Relaxed structures from a DFT study of gaseous TeO3; name: tellurium trioxide

They can include metastable forms and fragments. An ion may have rearranged or come apart. Learned potentials proposed many of the starting structures.

The neutral form of TeO3 (3 O and 1 Te atoms, singlet), relaxed in ωB97X-D3(BJ):
4
pbc="F F F"
Te 0 0 -0.001
O 0.353 1.056 -1.372
O 1.245 -0.32 1.212
O -1.598 -0.735 0.161

The cation of TeO3 (3 O and 1 Te atoms, charge +1, doublet), relaxed in ωB97X-D3(BJ):
4
pbc="F F F"
Te 0.184 -0.559 -0.382
O 0.268 1.187 -1.118
O 1.136 -0.11 1.196
O -1.588 -0.518 0.304

The anion of TeO3 (3 O and 1 Te atoms, charge -1, doublet), relaxed in ωB97X-D3(BJ):
4
pbc="F F F"
Te 0.156 -0.207 -0.318
O 0.084 1.545 -0.791
O 1.26 -0.46 1.102
O -1.501 -0.878 0.007
